Relaxed point defects in Ga6Te5Se (Cmc21)

Each is one defect in a periodic cell, named by the atoms that it adds and removes. Nearby atoms may have rearranged, and its site needn't be the most stable one. Unless it was free, the lattice is the bulk crystal's, which may come from another functional.

Ga in place of one Se atom (Ga37Se5Te30, charge -2, atomic moments summing to 0.5 μB), relaxed in r2SCAN+rVV10:
72
Lattice="-12.0655 0 0 -6.0327 10.4498 0 0 0 -16.7736" pbc="T T T"
Ga -12.048 2.357 -15.184
Te -7.94 2.326 -15.076
Te -4.046 2.34 -15.066
Te -14.086 5.869 -15.074
Te -9.967 5.862 -15.06
Te -16.015 9.246 -15.072
Te -8.029 9.23 -15.071
Se -5.989 5.813 -14.898
Se -12.018 9.29 -14.918
Ga -12.023 0.233 -14.07
Ga -10.198 3.375 -14.057
Ga -13.866 3.405 -14.028
Ga -6.002 3.579 -13.796
Ga -7.922 6.933 -13.794
Ga -4.067 6.941 -13.79
Ga -12.025 7.048 -13.848
Ga -13.956 10.413 -13.836
Ga -10.081 10.413 -13.844
Ga -12.028 0.032 -11.605
Ga -14.035 3.489 -11.577
Ga -10.04 3.452 -11.593
Ga -6.003 3.52 -11.371
Ga -12.031 6.984 -11.414
Ga -7.986 6.956 -11.375
Ga -4.016 6.956 -11.364
Ga -14.016 10.431 -11.402
Ga -10.039 10.438 -11.411
Te -12.042 2.328 -10.208
Te -8.033 2.321 -10.161
Te -3.967 2.331 -10.163
Te -14.034 5.786 -10.152
Te -10.029 5.764 -10.183
Te -16.075 9.316 -10.162
Te -7.977 9.317 -10.176
Te -12.023 9.284 -10.076
Te -6.004 5.813 -10.016
Te -10.11 1.166 -6.604
Te -2.047 1.155 -6.613
Te -8.096 4.631 -6.596
Te -4.059 4.638 -6.583
Te -14.134 8.11 -6.642
Te -10.096 8.116 -6.626
Se -6.082 1.158 -6.489
Se -12.113 4.618 -6.455
Se -6.082 8.117 -6.441
Ga -8.009 0.035 -5.38
Ga -4.15 0.04 -5.375
Ga -12.118 6.858 -5.367
Ga -6.081 3.371 -5.35
Ga -14.029 3.515 -5.32
Ga -10.184 3.524 -5.315
Ga -8.016 7.008 -5.34
Ga -4.14 7.014 -5.337
Ga -6.078 10.352 -5.332
Ga -4.102 0.001 -2.952
Ga -14.118 10.449 -2.953
Ga -6.094 3.424 -2.921
Ga -10.153 3.468 -2.878
Ga -2.019 3.477 -2.882
Ga -12.132 6.871 -2.935
Ga -8.085 6.966 -2.913
Ga -4.102 6.964 -2.91
Ga -6.084 10.409 -2.897
Te -8.098 4.626 -1.656
Te -4.085 4.623 -1.663
Te -14.116 8.118 -1.691
Te -10.138 8.116 -1.692
Te -10.111 1.136 -1.623
Te -6.093 1.121 -1.612
Te -2.074 1.131 -1.638
Te -6.091 8.106 -1.579
Te -12.116 4.604 -1.506

Te in place of one Ga atom (Ga35Se6Te31, charge +1), relaxed in r2SCAN+rVV10:
72
Lattice="-12.0655 0 0 -6.0327 10.4498 0 0 0 -16.7736" pbc="T T T"
Te -15.977 9.247 -15.088
Te -8.126 9.226 -15.086
Te -8.029 2.355 -15.033
Te -3.995 2.374 -15.028
Te -14.054 5.805 -15.014
Te -10.052 5.822 -14.992
Se -12.03 2.491 -14.927
Se -12.05 9.274 -14.877
Se -6.029 5.827 -14.806
Ga -12.059 0.204 -14.353
Ga -7.904 0.006 -13.794
Ga -4.127 0.008 -13.804
Ga -14.017 3.479 -13.685
Ga -10.063 3.474 -13.672
Ga -6.022 3.577 -13.74
Ga -7.972 6.878 -13.666
Ga -4.074 6.871 -13.709
Ga -12.064 7.054 -13.715
Te -5.994 9.332 -12.023
Ga -7.926 0.033 -11.365
Ga -4.076 0.034 -11.373
Ga -13.944 3.356 -11.255
Ga -6.035 3.524 -11.309
Ga -3.933 6.773 -11.273
Ga -12.063 6.955 -11.279
Ga -10.174 3.359 -11.237
Ga -8.14 6.832 -11.226
Te -8.026 2.31 -10.057
Te -4.028 2.322 -10.068
Te -15.988 9.214 -10.128
Te -8.041 9.303 -10.104
Te -12.068 2.15 -9.976
Te -14.002 5.691 -9.989
Te -10.121 5.712 -9.976
Te -6.032 5.813 -9.959
Te -12.031 9.28 -9.981
Te -10.063 1.172 -6.689
Te -2.029 1.154 -6.681
Te -8.052 4.639 -6.674
Te -4.031 4.654 -6.668
Te -14.113 8.144 -6.701
Te -10.033 8.16 -6.71
Se -12.08 4.653 -6.555
Se -6.048 1.166 -6.538
Se -6.05 8.135 -6.545
Ga -12.069 6.884 -5.485
Ga -7.979 0.062 -5.433
Ga -4.117 0.065 -5.425
Ga -6.04 3.385 -5.422
Ga -13.999 3.532 -5.439
Ga -10.152 3.54 -5.439
Ga -7.967 7.012 -5.436
Ga -4.125 7.023 -5.434
Ga -6.039 10.361 -5.436
Ga -8.029 0.017 -3.004
Ga -4.064 0.016 -2.998
Ga -6.051 3.432 -2.993
Ga -14.062 3.495 -3.01
Ga -10.089 3.496 -3.012
Ga -12.094 6.946 -3.04
Ga -8.033 6.969 -3.008
Ga -4.062 6.975 -3.006
Ga -6.053 10.405 -3.006
Te -10.08 1.158 -1.759
Te -4.041 4.639 -1.758
Te -14.094 8.128 -1.758
Te -10.083 8.118 -1.779
Te -6.05 1.145 -1.65
Te -2.023 1.16 -1.744
Te -8.058 4.638 -1.743
Te -12.075 4.654 -1.699
Te -6.051 8.112 -1.67

Te in place of one Ga atom (Ga35Se6Te31, charge -1), relaxed in r2SCAN+rVV10:
72
Lattice="-12.0655 0 0 -6.0327 10.4498 0 0 0 -16.7736" pbc="T T T"
Se -12.454 2.118 -15.422
Te -10.042 5.861 -15.301
Te -14.077 5.822 -15.073
Te -8.084 9.229 -15.065
Te -4.154 2.362 -15.024
Te -16.053 9.368 -15.011
Te -8.041 2.413 -14.899
Se -6.029 5.821 -14.859
Se -12.079 9.294 -14.91
Ga -12.149 0.205 -13.956
Ga -13.942 3.358 -14.011
Ga -8.103 6.851 -13.88
Ga -11.924 6.989 -13.945
Ga -4.083 6.965 -13.828
Ga -10.141 10.396 -13.845
Ga -6.024 3.658 -13.663
Ga -13.947 10.442 -13.748
Te -10.172 2.747 -13.148
Ga -13.889 3.465 -11.554
Ga -12.039 0.118 -11.508
Ga -11.941 6.953 -11.495
Ga -16.063 6.983 -11.41
Ga -7.994 6.959 -11.43
Ga -10.053 10.438 -11.415
Ga -7.952 0.061 -11.315
Ga -5.948 3.563 -11.235
Ga -9.761 3.439 -10.748
Te -13.991 5.793 -10.257
Te -3.848 2.351 -10.198
Te -16.077 9.345 -10.194
Te -7.99 9.319 -10.193
Te -12.002 9.22 -10.093
Te -12.048 2.32 -9.958
Te -9.972 5.904 -9.969
Te -5.978 5.9 -10.007
Te -7.71 2.223 -9.74
Te -2.036 1.147 -6.66
Te -4.032 4.661 -6.675
Te -14.103 8.119 -6.68
Te -10.061 8.151 -6.673
Te -10.088 1.175 -6.637
Te -8.066 4.661 -6.625
Se -6.057 1.162 -6.528
Se -12.092 4.651 -6.511
Se -6.064 8.146 -6.502
Ga -7.985 0.042 -5.423
Ga -4.139 0.054 -5.417
Ga -6.036 3.388 -5.419
Ga -14.02 3.521 -5.412
Ga -10.165 3.546 -5.385
Ga -12.073 6.888 -5.417
Ga -7.993 7.04 -5.385
Ga -4.128 7.024 -5.407
Ga -6.067 10.364 -5.378
Ga -8.062 0.021 -2.994
Ga -4.115 0.009 -3.009
Ga -6.072 3.45 -2.989
Ga -10.124 3.508 -2.956
Ga -2.015 3.493 -2.982
Ga -12.099 6.937 -2.984
Ga -8.057 7.008 -2.952
Ga -4.088 6.982 -2.978
Ga -6.079 10.421 -2.946
Te -2.102 1.146 -1.747
Te -10.088 1.169 -1.715
Te -4.063 4.641 -1.739
Te -8.074 4.651 -1.725
Te -14.116 8.137 -1.738
Te -10.11 8.151 -1.727
Te -6.094 1.165 -1.646
Te -12.115 4.649 -1.637
Te -6.059 8.127 -1.616

Te in place of one Ga atom (Ga35Se6Te31, charge -3), relaxed in r2SCAN+rVV10:
72
Lattice="-12.0655 0 0 -6.0327 10.4498 0 0 0 -16.7736" pbc="T T T"
Se -12.048 2.764 -15.553
Te -8.125 9.186 -15.463
Te -15.999 9.224 -15.357
Te -8.075 2.251 -14.984
Te -3.956 2.293 -14.976
Te -14.121 5.727 -14.965
Te -10.014 5.71 -14.926
Se -6.024 5.815 -14.911
Se -12.035 9.27 -14.899
Ga -13.725 3.187 -13.855
Ga -6.029 3.574 -13.853
Ga -12.064 7.014 -13.885
Ga -7.972 7.072 -13.941
Ga -4.086 7.066 -13.929
Ga -14.107 10.244 -13.918
Ga -9.959 10.257 -13.945
Ga -10.389 3.108 -13.843
Te -12.208 0.534 -13.102
Ga -12.065 7.034 -11.456
Ga -7.971 7.077 -11.472
Ga -4.084 7.069 -11.474
Ga -14.134 10.377 -11.472
Ga -9.92 10.364 -11.487
Ga -10.196 3.419 -11.411
Ga -13.873 3.479 -11.427
Ga -6.008 3.512 -11.444
Ga -12.111 0.136 -10.677
Te -3.942 2.302 -10.291
Te -8.048 2.294 -10.249
Te -10.026 5.838 -10.239
Te -14.106 5.867 -10.225
Te -12.035 9.348 -10.168
Te -6.023 5.814 -10.128
Te -16.004 9.247 -9.915
Te -8.14 9.197 -9.833
Te -12.037 2.578 -9.64
Te -4.029 4.636 -6.654
Te -14.091 8.127 -6.679
Te -10.072 8.111 -6.669
Te -2.034 1.134 -6.59
Te -10.06 1.153 -6.609
Te -8.048 4.628 -6.637
Se -6.039 1.139 -6.478
Se -12.075 4.633 -6.516
Se -6.049 8.113 -6.462
Ga -7.969 0.014 -5.367
Ga -6.033 3.37 -5.377
Ga -14 3.533 -5.379
Ga -10.149 3.534 -5.375
Ga -12.087 6.864 -5.43
Ga -8.003 7.004 -5.371
Ga -4.086 7.006 -5.381
Ga -6.038 10.339 -5.346
Ga -10.161 10.443 -5.348
Ga -14.032 3.511 -2.952
Ga -12.066 6.985 -3.044
Ga -6.036 3.425 -2.949
Ga -10.117 3.506 -2.948
Ga -8.055 6.975 -2.938
Ga -4.03 6.977 -2.95
Ga -14.069 10.441 -2.936
Ga -10.088 10.422 -2.915
Ga -6.043 10.393 -2.911
Te -10.072 1.168 -1.688
Te -2.02 1.167 -1.692
Te -8.053 4.621 -1.698
Te -4.029 4.633 -1.706
Te -12.074 4.727 -1.664
Te -14.059 8.105 -1.691
Te -10.099 8.087 -1.657
Te -6.05 1.138 -1.6
Te -6.045 8.082 -1.616

Te in place of one Ga atom (Ga35Se6Te31, charge -5), loosely relaxed in r2SCAN+rVV10:
72
Lattice="-12.0655 0 0 -6.0327 10.4498 0 0 0 -16.7736" pbc="T T T"
Te -15.908 9.149 -15.532
Se -12.037 2.533 -15.332
Te -8.094 9.245 -15.307
Te -3.991 2.308 -14.952
Te -9.995 5.824 -14.951
Te -8.088 2.285 -14.942
Te -14.088 5.78 -14.889
Se -6.023 5.838 -14.817
Se -12.01 9.293 -14.814
Ga -11.912 0.156 -14.633
Ga -13.858 3.322 -13.751
Ga -6.039 3.584 -13.761
Ga -4.124 7.104 -13.752
Ga -14.103 10.258 -13.822
Ga -10.264 3.362 -13.741
Ga -12.026 7.048 -13.721
Ga -7.912 7.062 -13.709
Ga -10.009 10.36 -13.693
Te -11.601 0.155 -12.184
Ga -14.854 10.375 -11.492
Ga -6.109 3.458 -11.36
Ga -13.888 3.298 -11.283
Ga -10.346 3.408 -11.271
Ga -12.1 7.049 -11.303
Ga -16.158 7.121 -11.289
Ga -8.031 7.171 -11.261
Ga -9.984 10.259 -11.231
Te -8.188 2.231 -10.263
Te -14.136 5.724 -10.257
Te -4.042 2.279 -10.198
Te -10.052 5.835 -10.167
Te -12.227 9.398 -10.218
Te -6.069 5.785 -10.101
Te -8.03 9.313 -9.831
Te -12.108 2.502 -9.577
Te -15.958 9.026 -9.554
Te -10.008 1.179 -6.68
Te -4.072 4.684 -6.686
Te -2.036 1.181 -6.639
Te -8.142 4.536 -6.575
Te -13.967 8.148 -6.573
Te -10.03 8.106 -6.629
Se -12.1 4.681 -6.534
Se -6.024 8.047 -6.529
Se -6.017 1.177 -6.449
Ga -5.989 10.307 -5.524
Ga -4.089 0.024 -5.384
Ga -7.981 0.084 -5.38
Ga -6.091 3.47 -5.412
Ga -14.007 3.586 -5.432
Ga -12.01 6.808 -5.362
Ga -7.952 6.863 -5.434
Ga -16.118 7.024 -5.434
Ga -11.312 2.809 -4.833
Ga -11.988 0.222 -3.126
Ga -9.872 3.655 -3.057
Ga -4.011 0.012 -2.963
Ga -7.999 0.059 -2.952
Ga -5.95 3.496 -2.971
Ga -13.912 3.558 -3.013
Ga -11.99 6.911 -2.978
Ga -16.067 7.014 -3.006
Ga -7.935 6.977 -2.999
Te -1.978 1.222 -1.762
Te -13.99 8.129 -1.764
Te -5.97 8.268 -1.77
Te -9.997 1.234 -1.691
Te -3.954 4.707 -1.711
Te -9.993 8.123 -1.724
Te -5.987 1.176 -1.629
Te -11.999 4.692 -1.581
Te -7.873 4.712 -1.589

Te in place of one Ga atom (Ga35Se6Te31, charge -2, atomic moments summing to 0.6 μB), loosely relaxed in r2SCAN+rVV10:
72
Lattice="-12.0655 0 0 -6.0327 10.4498 0 0 0 -16.7736" pbc="T T T"
Se -12.01 2.739 -15.463
Te -16.002 9.25 -15.316
Te -8.059 9.215 -15.253
Te -8.021 2.29 -15.036
Te -3.941 2.301 -14.971
Te -14.099 5.828 -15.024
Te -9.976 5.842 -14.976
Se -6.007 5.816 -14.902
Se -12.029 9.299 -14.915
Ga -10.25 3.361 -13.957
Ga -13.765 3.379 -13.914
Ga -16.149 7.078 -13.906
Ga -14.096 10.291 -13.92
Ga -5.998 3.576 -13.843
Ga -7.906 7.015 -13.816
Ga -12.061 7.074 -13.847
Ga -10.013 10.299 -13.849
Te -0.463 0.504 -13.097
Ga -10.172 3.34 -11.489
Ga -13.884 3.431 -11.471
Ga -4.066 6.998 -11.459
Ga -14.124 10.367 -11.474
Ga -5.991 3.486 -11.434
Ga -12.065 7.005 -11.419
Ga -7.981 6.977 -11.368
Ga -9.968 10.333 -11.405
Ga -6.144 10.431 -10.686
Te -8.041 2.282 -10.257
Te -3.922 2.286 -10.266
Te -10.052 5.728 -10.239
Te -14.095 5.809 -10.218
Te -5.996 5.766 -10.08
Te -12.083 9.31 -10.116
Te -16.003 9.203 -9.955
Te -12.025 2.47 -9.759
Te -8.2 9.105 -9.779
Te -8.053 4.626 -6.657
Te -4.024 4.643 -6.654
Te -14.09 8.12 -6.665
Te -2.029 1.146 -6.614
Te -10.048 1.158 -6.637
Te -10.088 8.112 -6.637
Se -6.047 1.153 -6.499
Se -12.079 4.641 -6.519
Se -6.04 8.122 -6.487
Ga -7.968 0.023 -5.379
Ga -4.128 0.026 -5.378
Ga -6.035 3.381 -5.391
Ga -13.999 3.534 -5.387
Ga -10.151 3.533 -5.391
Ga -12.092 6.863 -5.409
Ga -7.986 7.001 -5.399
Ga -4.095 7.009 -5.383
Ga -6.03 10.349 -5.375
Ga -4.055 0 -2.951
Ga -6.045 3.431 -2.961
Ga -14.035 3.516 -2.957
Ga -10.116 3.506 -2.961
Ga -12.08 6.962 -3.011
Ga -8.039 6.983 -2.968
Ga -4.033 6.981 -2.952
Ga -8.026 0.003 -2.946
Ga -6.039 10.4 -2.941
Te -10.069 1.168 -1.708
Te -2.02 1.165 -1.715
Te -8.058 4.637 -1.72
Te -4.035 4.633 -1.717
Te -14.063 8.12 -1.693
Te -10.077 8.116 -1.703
Te -6.037 1.148 -1.612
Te -12.073 4.704 -1.646
Te -6.046 8.096 -1.63

Se in place of one Ga atom (Ga35Se7Te30, charge +1), loosely relaxed in r2SCAN+rVV10:
72
Lattice="-12.0655 0 0 -6.0327 10.4498 0 0 0 -16.7736" pbc="T T T"
Te -4.03 2.35 -15.089
Te -14.055 5.822 -15.113
Te -10.049 5.811 -15.058
Te -8.054 2.315 -15.045
Te -8.059 9.283 -15.015
Se -6.024 5.79 -14.938
Te -16.101 9.306 -14.936
Se -12.074 9.287 -14.94
Se -12.071 2.317 -14.805
Ga -0.056 0.083 -13.779
Ga -14.04 3.485 -13.824
Ga -10.111 3.459 -13.773
Ga -6.041 3.577 -13.796
Ga -7.946 6.886 -13.821
Ga -4.087 6.86 -13.821
Ga -12.065 7.069 -13.806
Ga -13.955 10.417 -13.769
Ga -10.177 10.436 -13.844
Ga -4.088 0.054 -11.424
Ga -6.07 3.514 -11.353
Ga -2.072 3.545 -11.411
Ga -7.957 6.917 -11.402
Ga -4.02 6.852 -11.4
Ga -12.052 7.021 -11.369
Ga -10.068 3.499 -11.347
Ga -13.995 10.415 -11.345
Se -12.001 0.085 -11.215
Te -8.104 9.292 -10.156
Te -8.069 2.293 -10.084
Te -4.042 2.343 -10.106
Te -14.031 5.816 -10.064
Te -10.013 5.857 -10.108
Te -12.173 2.646 -9.968
Te -6.014 5.805 -10.005
Te -15.82 9.038 -10.034
Te -11.994 9.3 -10
Te -2.023 1.148 -6.667
Te -10.065 1.156 -6.689
Te -8.052 4.635 -6.665
Te -4.023 4.649 -6.674
Te -10.039 8.145 -6.667
Te -14.068 8.115 -6.646
Se -6.041 1.159 -6.54
Se -12.072 4.649 -6.526
Se -6.037 8.127 -6.539
Ga -7.969 0.052 -5.429
Ga -4.117 0.058 -5.41
Ga -6.033 3.379 -5.426
Ga -14.002 3.525 -5.427
Ga -10.144 3.521 -5.426
Ga -12.047 6.868 -5.411
Ga -7.955 7.011 -5.421
Ga -4.113 7.013 -5.422
Ga -6.035 10.347 -5.422
Ga -8.034 0.02 -3.002
Ga -4.06 0.012 -2.98
Ga -6.051 3.428 -2.996
Ga -14.063 3.491 -3.001
Ga -10.091 3.478 -2.999
Ga -12.052 6.922 -2.977
Ga -8.013 6.973 -2.99
Ga -4.062 6.97 -2.996
Ga -6.046 10.393 -2.991
Te -4.043 4.633 -1.755
Te -14.086 8.125 -1.762
Te -10.078 1.148 -1.742
Te -6.054 1.144 -1.65
Te -2.015 1.157 -1.738
Te -12.075 4.62 -1.661
Te -8.059 4.631 -1.745
Te -10.049 8.125 -1.733
Te -6.036 8.111 -1.642

Se in place of one Ga atom (Ga35Se7Te30, charge -1), relaxed in r2SCAN+rVV10:
72
Lattice="-12.0655 0 0 -6.0327 10.4498 0 0 0 -16.7736" pbc="T T T"
Se -12.432 2.194 -15.371
Te -10.035 5.823 -15.241
Te -14.1 5.842 -15.077
Te -8.064 9.283 -15.062
Te -4.181 2.382 -15.012
Te -16.05 9.395 -15.001
Se -6.029 5.838 -14.875
Se -12.071 9.302 -14.922
Te -8.058 2.415 -14.771
Ga -13.963 3.39 -13.992
Ga -11.938 6.994 -13.957
Ga -12.119 0.271 -13.94
Ga -8.087 6.894 -13.902
Ga -4.098 6.989 -13.824
Ga -10.141 10.413 -13.842
Ga -13.929 10.408 -13.724
Ga -6.015 3.705 -13.628
Se -10.083 2.683 -13.208
Ga -12.044 0.112 -11.5
Ga -13.935 3.476 -11.541
Ga -11.971 6.963 -11.517
Ga -7.972 6.97 -11.461
Ga -16.07 6.994 -11.403
Ga -10.064 10.447 -11.412
Ga -7.933 0.007 -11.298
Ga -5.933 3.593 -11.211
Ga -9.804 3.373 -10.964
Te -3.863 2.345 -10.16
Te -14.003 5.804 -10.245
Te -16.081 9.348 -10.168
Te -7.997 9.318 -10.203
Te -9.975 5.832 -10.111
Te -11.983 9.205 -10.064
Te -12.042 2.336 -10.013
Te -5.98 5.923 -9.987
Te -7.766 2.238 -9.827
Te -2.034 1.143 -6.651
Te -4.029 4.656 -6.668
Te -14.101 8.113 -6.672
Te -10.058 8.126 -6.673
Te -10.09 1.175 -6.639
Te -8.072 4.652 -6.631
Se -6.062 1.159 -6.536
Se -12.089 4.646 -6.512
Se -6.063 8.139 -6.489
Ga -7.988 0.041 -5.424
Ga -4.143 0.041 -5.424
Ga -6.041 3.385 -5.423
Ga -14.015 3.52 -5.407
Ga -10.166 3.542 -5.38
Ga -12.073 6.877 -5.409
Ga -7.989 7.024 -5.375
Ga -4.125 7.019 -5.398
Ga -6.06 10.359 -5.371
Ga -8.063 0.018 -2.996
Ga -4.112 0.003 -3.011
Ga -6.07 3.439 -2.994
Ga -10.125 3.504 -2.95
Ga -2.015 3.487 -2.977
Ga -12.095 6.927 -2.976
Ga -4.087 6.977 -2.971
Ga -8.049 6.995 -2.943
Ga -6.076 10.411 -2.94
Te -2.097 1.14 -1.741
Te -10.087 1.164 -1.711
Te -8.068 4.637 -1.717
Te -4.065 4.635 -1.739
Te -14.113 8.133 -1.738
Te -10.103 8.146 -1.721
Te -6.091 1.156 -1.649
Te -12.118 4.643 -1.628
Te -6.056 8.12 -1.604

Se in place of one Ga atom (Ga35Se7Te30, charge -3), relaxed in r2SCAN+rVV10:
72
Lattice="-12.0655 0 0 -6.0327 10.4498 0 0 0 -16.7736" pbc="T T T"
Te -9.98 6.028 -15.54
Se -12.195 2.105 -15.376
Te -8.218 2.406 -15.093
Te -16.044 9.228 -15.052
Te -3.896 2.441 -14.971
Te -13.914 5.714 -14.958
Te -8 9.232 -14.989
Se -12.065 9.435 -15.048
Se -6.007 5.762 -14.942
Ga -11.828 7.201 -14.083
Ga -12.035 0.202 -13.956
Ga -6.103 3.433 -14.004
Ga -7.958 0.116 -13.941
Ga -4.082 0.054 -13.936
Ga -8.068 6.777 -13.939
Ga -4.038 6.824 -13.874
Ga -13.018 3.503 -13.62
Se -10.755 4.246 -12.839
Ga -11.745 6.666 -11.678
Ga -12.022 0.101 -11.486
Ga -6.099 3.468 -11.55
Ga -8.062 6.798 -11.46
Ga -3.975 6.878 -11.466
Ga -14.015 10.419 -11.505
Ga -10.14 10.353 -11.508
Ga -1.943 3.293 -11.409
Ga -10.256 3.521 -10.68
Te -4.073 2.262 -10.256
Te -13.912 5.752 -10.338
Te -16.064 9.247 -10.262
Te -8.019 9.231 -10.325
Te -12.092 9.187 -10.199
Te -8.017 2.255 -10.099
Te -5.978 5.75 -10.143
Te -12.22 2.116 -9.714
Te -9.949 5.974 -9.732
Te -10.099 1.178 -6.59
Te -2.097 1.158 -6.603
Te -8.089 4.659 -6.591
Te -4.068 4.662 -6.625
Te -14.129 8.146 -6.624
Te -10.114 8.207 -6.62
Se -6.124 1.203 -6.497
Se -6.09 8.148 -6.468
Se -12.112 4.653 -6.432
Ga -4.205 0.109 -5.352
Ga -12.105 6.906 -5.36
Ga -4.149 7.031 -5.362
Ga -8.041 7.057 -5.363
Ga -8.007 0.064 -5.334
Ga -6.073 3.397 -5.337
Ga -14.061 3.53 -5.345
Ga -10.171 3.542 -5.317
Ga -6.1 10.374 -5.348
Ga -4.16 0.088 -2.953
Ga -8.05 0.037 -2.896
Ga -6.091 3.445 -2.899
Ga -10.134 3.499 -2.883
Ga -2.047 3.488 -2.911
Ga -12.111 6.946 -2.928
Ga -8.103 7.015 -2.933
Ga -4.114 6.984 -2.936
Ga -6.123 10.438 -2.917
Te -10.124 1.149 -1.666
Te -2.114 1.154 -1.655
Te -8.094 4.677 -1.666
Te -4.076 4.662 -1.663
Te -14.136 8.121 -1.677
Te -10.128 8.211 -1.71
Te -12.135 4.652 -1.589
Te -6.099 8.131 -1.602
Te -6.104 1.188 -1.521

Se in place of one Ga atom (Ga35Se7Te30, charge -5), loosely relaxed in r2SCAN+rVV10:
72
Lattice="-12.0655 0 0 -6.0327 10.4498 0 0 0 -16.7736" pbc="T T T"
Te -8.284 9.248 -15.509
Te -15.734 9.266 -15.473
Se -12.013 2.284 -15.021
Te -7.963 2.461 -15.023
Te -3.962 2.474 -14.979
Te -13.942 5.83 -15.023
Te -9.825 5.938 -14.924
Se -11.991 9.431 -14.77
Se -5.885 6.123 -14.732
Ga -10.24 3.526 -14.003
Ga -8.05 0.005 -13.886
Ga -13.755 3.43 -13.899
Ga -11.896 7.104 -13.883
Ga -15.906 7.219 -13.861
Ga -9.908 10.437 -13.891
Ga -5.985 3.799 -13.815
Ga -7.315 7.863 -13.543
Se -5.83 9.782 -12.923
Ga -10.063 3.441 -11.546
Ga -13.92 3.483 -11.469
Ga -12.009 7.045 -11.457
Ga -8.098 0.027 -11.422
Ga -3.858 0.006 -11.425
Ga -5.973 3.63 -11.424
Ga -15.973 7.203 -11.405
Ga -8.001 7.117 -11.338
Ga -6.027 10.295 -10.692
Te -7.982 2.393 -10.196
Te -3.951 2.388 -10.228
Te -13.981 5.813 -10.172
Te -10.01 5.802 -10.209
Te -12.007 9.388 -10.186
Te -5.914 5.933 -10.126
Te -11.987 2.376 -9.968
Te -8.201 9.238 -9.695
Te -15.847 9.287 -9.717
Te -2.238 1.18 -6.814
Se -6.108 7.8 -6.805
Te -8.231 4.406 -6.615
Te -4.109 4.511 -6.641
Te -14.12 7.978 -6.607
Te -10.151 8.008 -6.634
Te -10.373 0.86 -6.503
Se -6.24 1.016 -6.483
Se -12.141 4.437 -6.481
Ga -7.988 6.88 -5.509
Ga -4.259 6.894 -5.501
Ga -10.223 10.441 -5.463
Ga -6.159 3.25 -5.42
Ga -2.04 3.363 -5.372
Ga -12.12 6.667 -5.421
Ga -10.284 3.207 -5.309
Ga -14.228 10.368 -5.344
Ga -6.81 9.842 -5.199
Ga -4.174 6.991 -3.072
Ga -7.966 7.057 -3.087
Ga -12 0.325 -3.011
Ga -6.117 3.373 -2.992
Ga -12.089 6.757 -3.036
Ga -10.034 10.412 -3.033
Ga -10.114 3.335 -2.873
Ga -2.075 3.405 -2.937
Ga -14.143 10.398 -2.904
Te -10.109 8.034 -1.851
Te -8.067 4.689 -1.786
Te -4.129 4.655 -1.788
Te -14.104 7.966 -1.824
Te -6.045 1.06 -1.691
Te -6.055 8.233 -1.714
Te -2.151 1.15 -1.583
Te -12.127 4.53 -1.607
Te -9.917 1.157 -1.392

Se in place of one Ga atom (Ga35Se7Te30, charge -2, atomic moments summing to 0.6 μB), loosely relaxed in r2SCAN+rVV10:
72
Lattice="-12.0655 0 0 -6.0327 10.4498 0 0 0 -16.7736" pbc="T T T"
Te -9.981 6.031 -15.522
Se -12.212 2.099 -15.371
Te -16.049 9.227 -15.071
Te -8.28 2.44 -14.952
Te -3.902 2.444 -14.979
Te -13.924 5.713 -14.973
Te -8.008 9.24 -15.009
Se -12.065 9.442 -15.034
Se -6.007 5.768 -14.948
Ga -11.856 7.194 -14.091
Ga -12.038 0.188 -13.955
Ga -6.086 3.457 -13.994
Ga -7.974 0.08 -13.93
Ga -4.072 0.06 -13.942
Ga -8.056 6.797 -13.938
Ga -4.042 6.834 -13.876
Ga -13.036 3.512 -13.631
Se -10.733 4.24 -12.883
Ga -11.76 6.647 -11.675
Ga -12.017 0.081 -11.49
Ga -6.081 3.468 -11.537
Ga -8.059 6.805 -11.464
Ga -3.976 6.879 -11.468
Ga -14.04 10.401 -11.493
Ga -10.114 10.363 -11.516
Ga -1.928 3.308 -11.405
Ga -10.212 3.495 -10.716
Te -4.056 2.262 -10.262
Te -13.921 5.753 -10.328
Te -12.08 9.165 -10.262
Te -8.017 9.23 -10.324
Te -5.982 5.75 -10.153
Te -16.07 9.233 -10.243
Te -7.985 2.235 -10.102
Te -9.952 5.949 -9.76
Te -12.198 2.12 -9.746
Te -10.102 1.177 -6.586
Te -2.096 1.155 -6.593
Te -8.096 4.664 -6.588
Te -4.065 4.667 -6.624
Te -14.129 8.141 -6.624
Te -10.114 8.202 -6.603
Se -6.123 1.2 -6.492
Se -6.092 8.152 -6.46
Se -12.116 4.656 -6.44
Ga -12.111 6.902 -5.358
Ga -4.151 7.033 -5.358
Ga -8.035 7.056 -5.355
Ga -8.009 0.059 -5.336
Ga -4.209 0.108 -5.348
Ga -6.077 3.405 -5.347
Ga -14.058 3.532 -5.348
Ga -10.181 3.544 -5.322
Ga -6.098 10.376 -5.338
Ga -8.051 0.037 -2.899
Ga -4.158 0.098 -2.944
Ga -10.133 3.5 -2.89
Ga -6.088 3.46 -2.908
Ga -2.05 3.495 -2.914
Ga -12.117 6.943 -2.928
Ga -8.09 7.016 -2.925
Ga -4.111 6.988 -2.93
Ga -6.122 10.434 -2.904
Te -10.118 1.154 -1.663
Te -2.115 1.16 -1.654
Te -8.095 4.674 -1.667
Te -4.08 4.665 -1.661
Te -14.134 8.127 -1.673
Te -10.128 8.21 -1.719
Te -12.134 4.649 -1.594
Te -6.095 8.131 -1.588
Te -6.113 1.206 -1.522
